Relaxed surfaces of Th2Zr3Ge4 (Pnma)

Miller indices refer to the conventional cell with roughly a = 7.4 Å, b = 14.2 Å, c = 7.5 Å. A slab's termination, or an adsorbate's site, needn't be the most stable one. Unless it was free, the lattice is the bulk crystal's, which may come from another functional.

A (101) slab with Ge10Th14Zr beyond the crystal's formula (30 Ge, 24 Th and 16 Zr atoms), relaxed in r2SCAN:
70
Lattice="10.5657 0 0 0 14.1896 0 0 0 24.3732" pbc="T T F"
Th 2.3 8.847 7.735
Th 2.3 12.437 7.735
Ge 0.041 10.642 7.794
Th 6.175 8.44 7.941
Ge 8.093 10.642 7.893
Th 6.175 12.845 7.941
Th 0.834 1.116 7.99
Th 0.834 5.979 7.99
Ge 8.452 0.607 8.306
Th 3.72 3.547 8.296
Th 8.583 3.547 8.292
Ge 8.452 6.488 8.306
Ge 3.877 0.61 8.641
Ge 3.877 6.485 8.641
Ge 4.346 10.642 9.109
Zr 9.477 8.822 9.525
Zr 9.477 12.463 9.525
Zr 6.126 1.714 9.677
Ge 0.872 3.547 9.674
Zr 6.126 5.381 9.677
Ge 1.336 7.755 10.348
Ge 1.336 13.53 10.348
Zr 1.618 10.642 10.432
Zr 6.913 10.642 10.526
Ge 7.134 7.74 10.784
Ge 7.134 13.544 10.784
Th 9.609 1.396 11.199
Zr 2.619 1.771 11.171
Zr 2.619 5.323 11.171
Th 9.609 5.699 11.199
Th 4.265 8.46 11.244
Th 4.265 12.825 11.244
Ge 4.733 3.547 11.285
Ge 7.543 3.547 11.299
Ge 9.514 10.642 11.717
Ge 0.903 3.547 12.656
Th 6.152 1.365 13.129
Th 6.152 5.73 13.129
Ge 2.874 10.642 13.074
Ge 5.684 10.642 13.088
Th 0.808 8.49 13.174
Zr 7.798 8.866 13.203
Zr 7.798 12.418 13.203
Th 0.808 12.794 13.174
Ge 3.283 0.645 13.589
Ge 3.283 6.449 13.589
Zr 3.504 3.547 13.848
Zr 8.799 3.547 13.942
Ge 9.081 0.66 14.025
Ge 9.081 6.435 14.025
Zr 4.291 8.809 14.696
Ge 9.545 10.642 14.699
Zr 4.291 12.476 14.696
Zr 0.94 1.727 14.849
Zr 0.94 5.368 14.849
Ge 6.071 3.547 15.264
Ge 6.541 7.705 15.732
Ge 6.541 13.58 15.732
Ge 1.965 7.702 16.067
Th 1.835 10.642 16.081
Th 6.698 10.642 16.077
Ge 1.965 13.583 16.067
Th 4.242 1.345 16.432
Th 4.242 5.75 16.432
Th 9.583 8.211 16.383
Th 9.583 13.073 16.383
Ge 2.324 3.547 16.48
Th 8.117 1.753 16.639
Ge 10.376 3.547 16.58
Th 8.117 5.342 16.639

A (101) slab with Ge6Th10 beyond the crystal's formula (30 Ge, 22 Th and 18 Zr atoms), relaxed in r2SCAN:
70
Lattice="10.5657 0 0 0 14.1896 0 0 0 24.3732" pbc="T T F"
Ge 0.179 10.462 7.837
Th 2.297 12.408 7.769
Th 6.142 8.483 7.936
Ge 8.152 10.596 7.882
Th 6.203 12.8 7.943
Th 0.879 1.083 7.988
Th 0.77 6.071 7.981
Zr 2.373 8.927 8.152
Ge 8.478 0.592 8.285
Th 8.564 3.548 8.266
Th 3.713 3.568 8.292
Ge 8.397 6.492 8.307
Ge 3.803 6.551 8.547
Ge 3.893 0.601 8.609
Ge 4.331 10.642 9.142
Zr 9.526 12.418 9.455
Ge 0.87 3.571 9.605
Zr 6.062 5.414 9.641
Zr 9.484 8.8 9.581
Zr 6.123 1.691 9.654
Ge 1.324 7.742 10.402
Ge 1.335 13.526 10.377
Zr 1.639 10.646 10.505
Zr 6.921 10.643 10.529
Ge 7.118 7.749 10.779
Ge 7.176 13.524 10.765
Th 9.61 1.41 11.167
Zr 2.618 1.772 11.153
Ge 7.508 3.549 11.247
Zr 2.613 5.319 11.156
Th 9.599 5.683 11.171
Ge 4.733 3.545 11.267
Th 4.255 8.461 11.27
Th 4.287 12.839 11.263
Ge 9.52 10.643 11.734
Ge 0.897 3.546 12.639
Th 6.13 1.35 13.11
Th 6.163 5.729 13.104
Ge 2.909 10.64 13.126
Ge 5.684 10.645 13.106
Th 0.819 8.506 13.202
Zr 7.804 8.871 13.217
Zr 7.799 12.418 13.221
Th 0.807 12.78 13.206
Ge 3.241 0.665 13.608
Ge 3.3 6.441 13.595
Zr 3.497 3.546 13.844
Zr 8.778 3.544 13.868
Ge 9.082 0.664 13.996
Ge 9.093 6.448 13.971
Zr 4.355 8.775 14.732
Zr 4.294 12.499 14.719
Zr 0.933 5.39 14.793
Ge 9.547 10.618 14.769
Zr 0.892 1.771 14.918
Ge 6.087 3.547 15.231
Ge 6.614 7.639 15.826
Ge 6.524 13.589 15.764
Ge 2.02 7.697 16.067
Th 1.853 10.642 16.107
Th 6.704 10.621 16.081
Ge 1.94 13.598 16.089
Zr 8.044 5.263 16.221
Th 4.214 1.389 16.43
Th 4.276 5.707 16.437
Th 9.647 8.119 16.393
Th 9.538 13.107 16.386
Ge 2.266 3.594 16.491
Ge 10.238 3.728 16.536
Th 8.12 1.781 16.604

A (101) slab with Ge6Th10 beyond the crystal's formula (30 Ge, 22 Th and 18 Zr atoms), relaxed in r2SCAN:
70
Lattice="10.5657 0 0 0 14.1896 0 0 0 24.3732" pbc="T T F"
Th 2.317 8.838 7.712
Th 2.317 12.446 7.712
Ge 0.053 10.642 7.793
Ge 8.09 10.642 7.847
Th 6.206 8.4 7.949
Th 6.206 12.884 7.949
Th 0.825 1.209 7.979
Th 0.825 5.886 7.979
Ge 8.439 0.829 8.256
Th 3.699 3.547 8.309
Ge 8.439 6.265 8.256
Ge 3.887 0.624 8.657
Zr 8.753 3.547 8.73
Ge 3.887 6.471 8.657
Ge 4.354 10.642 9.074
Zr 9.443 8.764 9.45
Zr 9.443 12.52 9.45
Zr 6.164 1.76 9.674
Zr 6.164 5.335 9.674
Ge 0.862 3.547 9.757
Ge 1.322 7.739 10.301
Ge 1.322 13.545 10.301
Zr 1.606 10.642 10.388
Zr 6.911 10.642 10.497
Ge 7.121 7.727 10.795
Ge 7.121 13.558 10.795
Th 9.622 1.393 11.239
Zr 2.621 1.773 11.185
Zr 2.621 5.322 11.185
Th 9.622 5.702 11.239
Th 4.252 8.468 11.226
Th 4.252 12.817 11.226
Ge 4.735 3.547 11.309
Ge 7.567 3.547 11.336
Ge 9.508 10.642 11.645
Ge 0.909 3.547 12.728
Ge 2.85 10.642 13.037
Th 6.165 1.373 13.147
Th 6.165 5.722 13.147
Th 0.795 8.488 13.134
Ge 5.682 10.642 13.064
Th 0.795 12.797 13.134
Zr 7.796 8.868 13.189
Zr 7.796 12.417 13.189
Ge 3.296 0.632 13.578
Ge 3.296 6.463 13.578
Zr 3.506 3.547 13.876
Zr 8.811 3.547 13.985
Ge 9.095 0.645 14.072
Ge 9.095 6.45 14.072
Ge 9.555 10.642 14.617
Zr 4.253 8.855 14.699
Zr 4.253 12.43 14.699
Zr 0.974 1.67 14.923
Zr 0.974 5.425 14.923
Ge 6.064 3.547 15.3
Zr 1.664 10.642 15.644
Ge 6.53 7.719 15.717
Ge 6.53 13.566 15.717
Ge 1.978 7.924 16.117
Th 6.718 10.642 16.064
Ge 1.978 13.36 16.117
Th 4.211 1.306 16.424
Th 4.211 5.789 16.424
Th 9.592 8.304 16.394
Th 9.592 12.981 16.394
Ge 2.327 3.547 16.527
Ge 10.364 3.547 16.58
Th 8.1 1.743 16.661
Th 8.1 5.352 16.661

A (101) slab with Ge6Th8Zr2 beyond the crystal's formula (30 Ge, 20 Th and 20 Zr atoms), relaxed in r2SCAN:
70
Lattice="10.5657 0 0 0 14.1896 0 0 0 24.3732" pbc="T T F"
Th 6.169 8.519 7.932
Ge 0.323 10.642 7.864
Ge 8.193 10.642 7.872
Th 6.169 12.766 7.932
Th 0.793 1.028 7.975
Th 0.793 6.067 7.975
Zr 2.372 8.948 8.197
Zr 2.372 12.336 8.197
Ge 8.416 0.586 8.293
Th 3.691 3.547 8.292
Th 8.538 3.547 8.251
Ge 8.416 6.509 8.293
Ge 3.808 0.532 8.524
Ge 3.808 6.563 8.524
Ge 4.333 10.642 9.157
Zr 9.538 8.85 9.5
Zr 9.538 12.434 9.5
Zr 6.054 1.666 9.615
Ge 0.87 3.547 9.564
Zr 6.054 5.429 9.615
Ge 1.317 7.737 10.423
Ge 1.317 13.548 10.423
Zr 6.928 10.642 10.534
Zr 1.665 10.642 10.576
Ge 7.158 7.766 10.754
Ge 7.158 13.519 10.754
Th 9.598 1.423 11.146
Zr 2.613 1.773 11.141
Zr 2.613 5.322 11.141
Th 9.598 5.672 11.146
Ge 4.723 3.547 11.247
Ge 7.474 3.547 11.197
Th 4.277 8.451 11.291
Th 4.277 12.834 11.291
Ge 9.527 10.642 11.745
Ge 0.891 3.547 12.628
Th 6.141 1.356 13.082
Th 6.141 5.739 13.082
Ge 5.694 10.642 13.126
Th 0.819 8.517 13.227
Zr 7.805 8.868 13.232
Ge 2.943 10.642 13.176
Zr 7.805 12.417 13.232
Th 0.819 12.767 13.227
Ge 3.259 0.671 13.619
Ge 3.259 6.424 13.619
Zr 3.49 3.547 13.839
Zr 8.753 3.547 13.798
Ge 9.1 0.642 13.95
Ge 9.1 6.453 13.95
Zr 4.364 8.761 14.758
Ge 9.547 10.642 14.809
Zr 4.364 12.523 14.758
Zr 0.88 1.755 14.874
Zr 0.88 5.339 14.874
Ge 6.084 3.547 15.216
Ge 6.609 7.627 15.849
Ge 6.609 13.657 15.849
Ge 2.001 7.68 16.081
Th 1.879 10.642 16.122
Th 6.726 10.642 16.081
Ge 2.001 13.604 16.081
Zr 8.045 1.853 16.176
Zr 8.045 5.241 16.176
Th 4.248 1.424 16.441
Th 4.248 5.671 16.441
Th 9.624 8.123 16.398
Th 9.624 13.162 16.398
Ge 2.224 3.547 16.501
Ge 10.094 3.547 16.509

A (101) slab with Ge6Th8Zr2 beyond the crystal's formula (30 Ge, 20 Th and 20 Zr atoms), relaxed in r2SCAN:
70
Lattice="10.5657 0 0 0 14.1896 0 0 0 24.3732" pbc="T T F"
Ge 0.182 10.475 7.829
Ge 8.149 10.597 7.839
Th 2.312 12.424 7.751
Th 6.174 8.438 7.945
Th 6.229 12.839 7.949
Th 0.869 1.153 7.982
Th 0.777 5.989 7.971
Zr 2.375 8.919 8.123
Ge 8.458 0.805 8.248
Ge 8.394 6.272 8.246
Th 3.687 3.572 8.303
Ge 3.907 0.62 8.623
Ge 3.814 6.537 8.571
Zr 8.724 3.545 8.694
Ge 4.341 10.638 9.102
Zr 9.5 12.475 9.389
Zr 9.459 8.744 9.501
Zr 6.161 1.743 9.65
Zr 6.108 5.366 9.64
Ge 0.852 3.566 9.673
Ge 1.326 13.536 10.337
Ge 1.317 7.731 10.36
Zr 1.632 10.645 10.459
Zr 6.924 10.642 10.502
Ge 7.113 7.735 10.79
Ge 7.165 13.541 10.775
Th 9.623 1.408 11.205
Zr 2.612 1.772 11.167
Zr 2.608 5.317 11.169
Th 9.612 5.686 11.207
Th 4.279 12.83 11.245
Ge 4.73 3.544 11.288
Ge 7.533 3.55 11.285
Th 4.248 8.468 11.252
Ge 9.518 10.64 11.662
Ge 0.9 3.55 12.711
Th 6.139 1.36 13.128
Th 6.17 5.721 13.121
Ge 2.884 10.64 13.088
Ge 5.687 10.645 13.085
Th 0.805 8.504 13.166
Zr 7.809 8.873 13.204
Zr 7.805 12.417 13.206
Th 0.795 12.782 13.168
Ge 3.252 0.649 13.598
Ge 3.304 6.455 13.583
Zr 3.493 3.547 13.871
Zr 8.786 3.544 13.914
Ge 9.091 0.653 14.036
Ge 9.1 6.459 14.013
Zr 4.309 8.824 14.734
Ge 9.565 10.624 14.701
Zr 4.256 12.447 14.723
Zr 0.958 5.445 14.872
Zr 0.917 1.715 14.985
Ge 6.077 3.552 15.272
Zr 1.693 10.644 15.679
Ge 6.603 7.652 15.803
Ge 6.511 13.57 15.75
Ge 2.024 7.918 16.127
Th 6.73 10.618 16.07
Ge 1.959 13.385 16.125
Zr 8.042 5.271 16.25
Th 4.188 1.35 16.425
Th 4.243 5.752 16.428
Th 9.64 8.2 16.402
Th 9.549 13.037 16.391
Ge 2.268 3.592 16.534
Ge 10.235 3.715 16.544
Th 8.105 1.765 16.623

A (101) slab with Ge2Th4Zr beyond the crystal's formula (30 Ge, 18 Th and 22 Zr atoms), relaxed in r2SCAN:
70
Lattice="10.5657 0 0 0 14.1896 0 0 0 24.3732" pbc="T T F"
Ge 0.315 10.642 7.849
Ge 8.194 10.642 7.83
Th 6.199 8.477 7.939
Th 6.199 12.807 7.939
Th 0.795 1.098 7.967
Th 0.795 5.997 7.967
Ge 8.406 0.799 8.241
Ge 8.406 6.296 8.241
Zr 2.376 8.94 8.17
Zr 2.376 12.344 8.17
Th 3.665 3.547 8.304
Ge 3.821 0.547 8.546
Ge 3.821 6.548 8.546
Zr 8.7 3.547 8.669
Ge 4.342 10.642 9.119
Zr 9.518 8.797 9.433
Zr 9.518 12.487 9.433
Zr 6.096 1.717 9.612
Ge 0.851 3.547 9.63
Zr 6.096 5.378 9.612
Ge 1.313 7.727 10.385
Ge 1.313 13.558 10.385
Zr 1.658 10.642 10.528
Zr 6.934 10.642 10.505
Ge 7.153 7.751 10.762
Ge 7.153 13.534 10.762
Th 9.608 1.418 11.179
Zr 2.604 1.774 11.159
Ge 7.496 3.547 11.237
Zr 2.604 5.321 11.159
Th 9.608 5.676 11.179
Ge 4.719 3.547 11.27
Th 4.271 8.456 11.271
Th 4.271 12.828 11.271
Ge 9.527 10.642 11.676
Ge 0.89 3.547 12.698
Th 6.146 1.361 13.102
Th 6.146 5.734 13.102
Ge 2.921 10.642 13.136
Ge 5.698 10.642 13.104
Th 0.81 8.513 13.194
Zr 7.813 8.869 13.215
Zr 7.813 12.416 13.215
Th 0.81 12.771 13.194
Ge 3.264 0.656 13.611
Ge 3.264 6.439 13.611
Zr 8.759 3.547 13.845
Zr 3.483 3.547 13.868
Ge 9.104 0.632 13.988
Ge 9.104 6.463 13.988
Ge 9.566 10.642 14.743
Zr 4.321 8.812 14.762
Zr 4.321 12.473 14.762
Zr 0.899 1.702 14.94
Zr 0.899 5.393 14.94
Ge 6.075 3.547 15.254
Zr 1.717 10.642 15.705
Ge 6.597 7.642 15.827
Ge 6.597 13.643 15.827
Ge 2.011 7.894 16.133
Th 6.753 10.642 16.07
Ge 2.011 13.391 16.133
Zr 8.041 1.846 16.203
Zr 8.041 5.249 16.203
Th 4.219 1.383 16.434
Th 4.219 5.712 16.434
Th 9.623 8.193 16.406
Th 9.623 13.092 16.406
Ge 2.224 3.547 16.543
Ge 10.102 3.547 16.524

A (101) slab with Ge2Th4Zr beyond the crystal's formula (30 Ge, 18 Th and 22 Zr atoms), relaxed in r2SCAN:
70
Lattice="10.5657 0 0 0 14.1896 0 0 0 24.3732" pbc="T T F"
Ge 0.384 10.642 7.847
Ge 8.19 10.642 7.839
Th 6.162 8.505 7.917
Th 6.162 12.779 7.917
Th 0.783 1.086 7.988
Th 0.783 6.009 7.988
Zr 2.399 8.885 8.19
Zr 2.399 12.399 8.19
Ge 8.4 0.579 8.344
Th 8.506 3.547 8.278
Ge 8.4 6.515 8.344
Ge 3.804 0.697 8.426
Ge 3.804 6.398 8.426
Zr 3.568 3.547 8.696
Ge 4.316 10.642 9.125
Zr 9.549 8.86 9.467
Zr 9.549 12.424 9.467
Zr 6.036 1.726 9.623
Ge 0.893 3.547 9.598
Zr 6.036 5.369 9.623
Ge 1.312 7.726 10.409
Ge 1.312 13.558 10.409
Zr 1.666 10.642 10.546
Zr 6.921 10.642 10.499
Ge 7.154 7.752 10.718
Ge 7.154 13.533 10.718
Th 9.603 1.424 11.167
Zr 2.605 1.763 11.183
Ge 7.48 3.547 11.236
Zr 2.605 5.332 11.183
Th 9.603 5.671 11.167
Ge 4.71 3.547 11.293
Th 4.279 8.445 11.27
Th 4.279 12.839 11.27
Ge 9.527 10.642 11.713
Ge 0.89 3.547 12.661
Th 6.138 1.351 13.103
Th 6.138 5.744 13.103
Ge 2.937 10.642 13.137
Ge 5.707 10.642 13.081
Th 0.814 8.519 13.206
Zr 7.812 8.858 13.19
Zr 7.812 12.427 13.19
Th 0.814 12.766 13.206
Ge 3.263 0.657 13.656
Ge 3.263 6.438 13.656
Zr 8.752 3.547 13.827
Zr 3.496 3.547 13.875
Ge 9.105 0.631 13.965
Ge 9.105 6.464 13.965
Zr 4.381 8.821 14.75
Zr 4.381 12.463 14.75
Ge 9.525 10.642 14.776
Zr 0.868 1.765 14.906
Zr 0.868 5.33 14.906
Ge 6.102 3.547 15.248
Zr 6.849 10.642 15.678
Ge 6.613 7.792 15.947
Ge 6.613 13.493 15.947
Ge 2.017 7.674 16.029
Ge 2.017 13.61 16.029
Th 1.911 10.642 16.095
Zr 8.018 1.79 16.183
Zr 8.018 5.304 16.183
Th 9.634 8.181 16.386
Th 9.634 13.104 16.386
Th 4.256 1.41 16.456
Ge 2.227 3.547 16.535
Ge 10.034 3.547 16.527
Th 4.256 5.685 16.456

A (101) slab with Ge2Th2Zr3 beyond the crystal's formula (30 Ge, 16 Th and 24 Zr atoms), relaxed in r2SCAN:
70
Lattice="10.5657 0 0 0 14.1896 0 0 0 24.3732" pbc="T T F"
Ge 0.364 10.642 7.845
Ge 8.196 10.642 7.807
Th 6.196 8.458 7.927
Th 6.196 12.827 7.927
Th 0.794 1.128 7.981
Th 0.794 5.967 7.981
Zr 2.398 8.882 8.169
Zr 2.398 12.403 8.169
Ge 8.4 0.794 8.269
Ge 8.4 6.301 8.269
Ge 3.826 0.711 8.434
Ge 3.826 6.384 8.434
Zr 3.537 3.547 8.708
Zr 8.711 3.547 8.68
Ge 4.329 10.642 9.083
Zr 9.526 8.801 9.412
Zr 9.526 12.483 9.412
Zr 6.082 1.772 9.606
Zr 6.082 5.323 9.606
Ge 0.871 3.547 9.655
Ge 1.31 7.72 10.38
Ge 1.31 13.565 10.38
Zr 1.659 10.642 10.51
Zr 6.927 10.642 10.478
Ge 7.144 7.737 10.734
Ge 7.144 13.547 10.734
Th 9.613 1.419 11.192
Zr 2.599 1.765 11.194
Zr 2.599 5.33 11.194
Th 9.613 5.676 11.192
Ge 4.714 3.547 11.305
Ge 7.5 3.547 11.26
Th 4.27 8.456 11.257
Th 4.27 12.829 11.257
Ge 9.528 10.642 11.654
Ge 0.889 3.547 12.72
Th 6.147 1.361 13.117
Th 6.147 5.734 13.117
Ge 2.917 10.642 13.113
Ge 5.703 10.642 13.068
Th 0.804 8.514 13.181
Zr 7.818 8.859 13.179
Zr 7.818 12.425 13.179
Th 0.804 12.771 13.181
Ge 3.273 0.643 13.639
Ge 3.273 6.452 13.639
Zr 3.49 3.547 13.895
Zr 8.758 3.547 13.863
Ge 9.107 0.625 13.993
Ge 9.107 6.47 13.993
Ge 9.546 10.642 14.718
Zr 4.335 8.867 14.768
Zr 4.335 12.418 14.768
Zr 0.891 1.707 14.961
Zr 0.891 5.388 14.961
Ge 6.089 3.547 15.29
Zr 1.706 10.642 15.693
Zr 6.88 10.642 15.665
Ge 6.591 7.805 15.94
Ge 6.591 13.479 15.94
Ge 2.018 7.889 16.104
Ge 2.018 13.395 16.104
Zr 8.02 1.787 16.204
Zr 8.02 5.308 16.204
Th 4.221 1.363 16.447
Th 4.221 5.732 16.447
Th 9.623 8.222 16.393
Th 9.623 13.062 16.393
Ge 10.053 3.547 16.529
Ge 2.222 3.547 16.567

A (101) slab (32 Ge, 16 Th and 24 Zr atoms), relaxed in r2SCAN:
72
Lattice="10.5657 0 0 0 14.1896 0 0 0 27.1268" pbc="T T F"
Ge 9.55 10.642 8.114
Th 0.943 8.519 9.217
Ge 3.012 10.642 9.217
Th 0.943 12.765 9.217
Ge 5.677 10.642 9.268
Th 6.135 1.18 9.352
Th 6.135 5.915 9.352
Zr 7.809 8.945 9.421
Zr 7.809 12.339 9.421
Ge 3.191 0.795 9.658
Ge 3.191 6.3 9.658
Ge 9.145 0.69 9.838
Ge 9.145 6.405 9.838
Zr 3.487 3.547 10.068
Zr 8.88 3.547 10.087
Ge 9.704 10.642 10.657
Zr 4.314 8.796 10.828
Zr 4.314 12.489 10.828
Zr 0.85 1.766 10.977
Zr 0.85 5.329 10.977
Ge 6.222 3.547 11.069
Ge 6.69 7.726 11.709
Ge 6.69 13.559 11.709
Zr 1.737 10.642 11.862
Zr 7.019 10.642 11.885
Ge 1.931 7.74 12.085
Ge 1.931 13.544 12.085
Th 4.385 1.406 12.597
Zr 7.95 1.759 12.582
Ge 2.282 3.547 12.628
Zr 7.95 5.335 12.582
Th 4.385 5.689 12.597
Th 9.631 8.42 12.648
Th 9.631 12.865 12.648
Ge 10.061 3.547 12.669
Ge 4.332 10.642 13.044
Ge 6.233 3.547 14.083
Th 0.935 1.325 14.479
Th 0.935 5.77 14.479
Th 6.181 8.501 14.53
Zr 2.615 8.854 14.545
Ge 0.505 10.642 14.458
Ge 8.284 10.642 14.499
Zr 2.615 12.43 14.545
Th 6.181 12.784 14.53
Ge 8.635 0.646 15.042
Ge 8.635 6.449 15.042
Zr 3.546 3.547 15.242
Zr 8.829 3.547 15.265
Ge 3.875 0.631 15.418
Ge 3.875 6.464 15.418
Ge 4.344 10.642 16.058
Zr 9.716 8.861 16.15
Zr 9.716 12.424 16.15
Zr 6.251 1.701 16.299
Zr 6.251 5.394 16.299
Ge 0.862 3.547 16.47
Zr 1.686 10.642 17.039
Zr 7.079 10.642 17.059
Ge 1.42 7.784 17.289
Ge 1.42 13.5 17.289
Ge 7.374 7.89 17.469
Ge 7.374 13.395 17.469
Zr 2.757 1.85 17.706
Zr 2.757 5.244 17.706
Th 4.431 8.275 17.775
Th 4.431 13.009 17.775
Th 9.623 1.424 17.909
Ge 4.889 3.547 17.859
Ge 7.554 3.547 17.91
Th 9.623 5.67 17.909
Ge 1.016 3.547 19.013

A (101) slab with Ge2 beyond the crystal's formula (34 Ge, 16 Th and 24 Zr atoms), relaxed in r2SCAN:
74
Lattice="10.5657 0 0 0 14.1896 0 0 0 27.1268" pbc="T T F"
Ge 9.546 10.642 8.113
Ge 0.877 3.547 8.933
Th 0.944 8.546 9.23
Th 0.944 12.738 9.23
Th 6.093 1.134 9.316
Th 6.093 5.961 9.316
Ge 3.018 10.642 9.252
Ge 5.656 10.642 9.271
Zr 7.784 8.979 9.428
Zr 7.784 12.305 9.428
Ge 3.187 0.732 9.7
Ge 3.187 6.362 9.7
Zr 3.38 3.547 9.922
Ge 9.051 0.619 9.954
Zr 8.917 3.547 9.978
Ge 9.051 6.476 9.954
Ge 9.704 10.642 10.67
Zr 4.343 8.806 10.868
Zr 4.343 12.479 10.868
Zr 0.804 1.722 10.958
Ge 6.205 3.547 10.97
Zr 0.804 5.373 10.958
Ge 6.706 7.715 11.73
Ge 6.706 13.569 11.73
Zr 1.746 10.642 11.886
Zr 7.037 10.642 11.916
Ge 1.948 7.751 12.083
Ge 1.948 13.533 12.083
Th 4.376 1.416 12.582
Zr 7.933 1.779 12.596
Ge 2.273 3.547 12.596
Ge 10.037 3.547 12.641
Zr 7.933 5.315 12.596
Th 4.376 5.678 12.582
Th 9.638 8.419 12.659
Th 9.638 12.865 12.659
Ge 4.356 10.642 13.068
Ge 6.209 3.547 14.059
Th 0.928 1.324 14.468
Th 0.928 5.77 14.468
Th 6.19 8.511 14.545
Zr 2.633 8.874 14.531
Ge 0.528 10.642 14.486
Ge 8.292 10.642 14.53
Zr 2.633 12.41 14.531
Th 6.19 12.773 14.545
Ge 8.618 0.656 15.044
Ge 8.618 6.439 15.044
Zr 3.529 3.547 15.211
Zr 8.82 3.547 15.24
Ge 3.86 0.62 15.396
Ge 3.86 6.474 15.396
Zr 9.762 8.817 16.169
Ge 4.36 10.642 16.157
Zr 9.762 12.467 16.169
Zr 6.223 1.711 16.259
Zr 6.223 5.384 16.259
Ge 0.862 3.547 16.457
Zr 1.649 10.642 17.149
Ge 1.515 7.714 17.173
Zr 7.186 10.642 17.205
Ge 1.515 13.571 17.173
Ge 7.379 7.827 17.426
Ge 7.379 13.457 17.426
Zr 2.781 1.885 17.699
Zr 2.781 5.21 17.699
Th 4.473 8.229 17.811
Th 4.473 13.056 17.811
Th 9.622 1.451 17.897
Ge 4.91 3.547 17.856
Ge 7.547 3.547 17.875
Th 9.622 5.644 17.897
Ge 9.689 10.642 18.193
Ge 1.02 3.547 19.014

A (101) slab with Ge2Zr5 beyond the crystal's formula (30 Ge, 14 Th and 26 Zr atoms), relaxed in r2SCAN:
70
Lattice="10.5657 0 0 0 14.1896 0 0 0 24.3732" pbc="T T F"
Ge 8.204 10.651 7.818
Th 6.196 8.476 7.929
Ge 0.374 10.634 7.851
Th 6.24 12.85 7.933
Th 0.783 6.002 7.971
Ge 8.59 0.809 8.215
Zr 2.411 8.885 8.176
Zr 2.362 12.446 8.162
Ge 8.391 6.312 8.282
Ge 3.75 0.741 8.419
Zr 0.843 1.144 8.382
Ge 3.828 6.384 8.434
Zr 3.52 3.548 8.703
Zr 8.736 3.553 8.668
Ge 4.324 10.673 9.066
Zr 9.528 8.811 9.427
Zr 9.552 12.518 9.382
Zr 6.118 1.773 9.549
Ge 0.87 3.558 9.612
Zr 6.084 5.319 9.601
Ge 1.313 7.719 10.383
Ge 1.327 13.542 10.407
Zr 1.664 10.641 10.514
Zr 6.925 10.654 10.485
Ge 7.141 7.742 10.736
Ge 7.145 13.561 10.726
Th 9.625 1.431 11.191
Zr 2.577 1.765 11.203
Ge 7.504 3.545 11.24
Zr 2.598 5.323 11.193
Th 9.617 5.675 11.193
Ge 4.716 3.528 11.279
Th 4.27 8.47 11.255
Th 4.275 12.829 11.272
Ge 9.528 10.644 11.645
Ge 0.889 3.545 12.728
Th 6.143 1.361 13.101
Th 6.147 5.719 13.118
Ge 2.913 10.645 13.133
Ge 5.701 10.661 13.095
Th 0.8 8.514 13.18
Zr 7.819 8.866 13.18
Zr 7.84 12.424 13.17
Th 0.792 12.758 13.182
Ge 3.273 0.628 13.647
Ge 3.277 6.448 13.637
Zr 3.493 3.535 13.888
Zr 8.753 3.549 13.86
Ge 9.09 0.648 13.966
Ge 9.104 6.471 13.99
Zr 4.334 8.87 14.772
Ge 9.547 10.632 14.761
Zr 4.299 12.417 14.824
Zr 0.89 5.379 14.946
Zr 0.865 1.672 14.992
Ge 6.093 3.517 15.307
Zr 1.681 10.636 15.705
Zr 6.897 10.642 15.67
Ge 6.589 7.805 15.939
Zr 9.575 13.046 15.991
Ge 6.667 13.449 15.954
Ge 2.026 7.878 16.091
Zr 8.055 1.744 16.211
Zr 8.006 5.305 16.197
Ge 1.828 13.381 16.158
Th 4.177 1.339 16.44
Th 4.221 5.713 16.445
Th 9.635 8.188 16.402
Ge 10.043 3.556 16.522
Ge 2.213 3.539 16.556
